Relaxed point defects in NaMgSb (P4/nmm)

Each is one defect in a periodic cell, named by the atoms that it adds and removes. Nearby atoms may have rearranged, and its site needn't be the most stable one. Unless it was free, the lattice is the bulk crystal's, which may come from another functional.

One interstitial H atom (HMg16Na16Sb16, charge +1), loosely relaxed in r2SCAN+rVV10:
49
Lattice="0 9.2483 -7.5932 9.2483 0 -7.5932 -9.2483 0 -7.5932" pbc="T T T"
Na -1.286 8.02 -17.937
Na 3.602 8.024 -17.935
H 1.139 8.721 -17.051
Sb -3.47 5.781 -16.935
Sb 1.161 5.805 -16.932
Mg 1.158 3.468 -15.205
Mg -5.761 5.772 -15.191
Mg -1.162 5.782 -15.205
Mg 3.483 5.782 -15.204
Mg -3.477 8.095 -15.207
Mg 5.795 8.094 -15.205
Mg 1.161 8.028 -15.099
Sb -1.152 3.472 -13.485
Sb 3.471 3.474 -13.485
Sb -5.78 8.09 -13.471
Sb -1.155 8.115 -13.485
Sb 3.473 8.113 -13.479
Sb 8.1 8.092 -13.471
Na 1.161 1.188 -12.569
Na -3.435 1.162 -12.486
Na 1.162 5.719 -12.466
Na -3.453 5.778 -12.497
Na 5.774 5.778 -12.495
Na -8.09 5.861 -12.455
Na -1.257 3.514 -10.353
Na 3.58 3.519 -10.351
Na -5.772 3.457 -10.317
Na 8.092 3.456 -10.314
Na -1.156 8.092 -10.328
Na 3.469 8.093 -10.325
Sb 1.157 1.288 -9.406
Sb -8.088 1.138 -9.334
Sb -3.461 1.156 -9.349
Sb 5.782 1.154 -9.347
Sb 1.161 5.676 -9.322
Sb -3.46 5.782 -9.343
Mg -5.774 1.151 -7.613
Mg -1.198 1.187 -7.585
Mg 3.514 1.181 -7.588
Mg 8.094 1.151 -7.613
Mg -3.479 3.471 -7.618
Mg 5.797 3.469 -7.618
Mg -1.17 5.773 -7.597
Mg 1.159 8.064 -7.606
Mg 1.155 3.553 -7.408
Sb 3.499 3.464 -5.852
Sb -1.186 3.468 -5.846
Na -3.497 1.165 -4.889
Na 1.156 1.153 -4.86

One interstitial H atom (HMg16Na16Sb16, charge -1), loosely relaxed in r2SCAN+rVV10:
49
Lattice="0 9.2483 -7.5932 9.2483 0 -7.5932 -9.2483 0 -7.5932" pbc="T T T"
Na -1.178 8.068 -17.897
Na 3.489 8.073 -17.9
Sb 1.154 5.739 -16.912
Sb -3.47 5.776 -16.944
Mg -1.155 5.762 -15.208
Mg 3.463 5.761 -15.21
Mg -3.484 8.091 -15.208
Mg 1.155 8.062 -15.204
Mg 5.791 8.083 -15.208
Mg -0.945 1.146 -15.092
Mg 1.148 3.295 -15.148
Mg -8.101 8.301 -15.094
H 1.061 1.069 -14.277
Sb 3.492 3.49 -13.456
Sb -1.164 8.083 -13.487
Sb 3.467 8.081 -13.489
Sb -1.192 3.508 -13.448
Sb 8.026 8.024 -13.433
Sb -5.74 8.057 -13.45
Na -3.439 1.147 -12.484
Na -8.1 5.809 -12.484
Na -3.468 5.778 -12.509
Na 1.149 5.757 -12.476
Na 5.773 5.771 -12.495
Na 1.174 1.172 -12.327
Na -5.826 3.421 -10.328
Na 8.138 3.415 -10.326
Na -1.173 3.486 -10.309
Na 3.488 3.486 -10.306
Na -1.105 8.142 -10.321
Na 3.417 8.136 -10.326
Sb -3.475 5.771 -9.361
Sb 5.834 1.147 -9.308
Sb -3.506 1.152 -9.32
Sb 1.157 1.154 -9.296
Sb 1.15 5.832 -9.309
Mg -5.948 1.147 -7.558
Mg -1.183 1.152 -7.611
Mg 3.499 1.152 -7.613
Mg -3.485 3.46 -7.617
Mg 1.155 3.497 -7.614
Mg 5.802 3.46 -7.613
Mg -1.163 5.789 -7.615
Mg 3.463 5.8 -7.613
Sb -1.165 3.465 -5.897
Sb 3.477 3.475 -5.896
Na 1.163 1.161 -5.03
Na -3.492 1.15 -4.883
Sb 1.164 1.161 -2.005
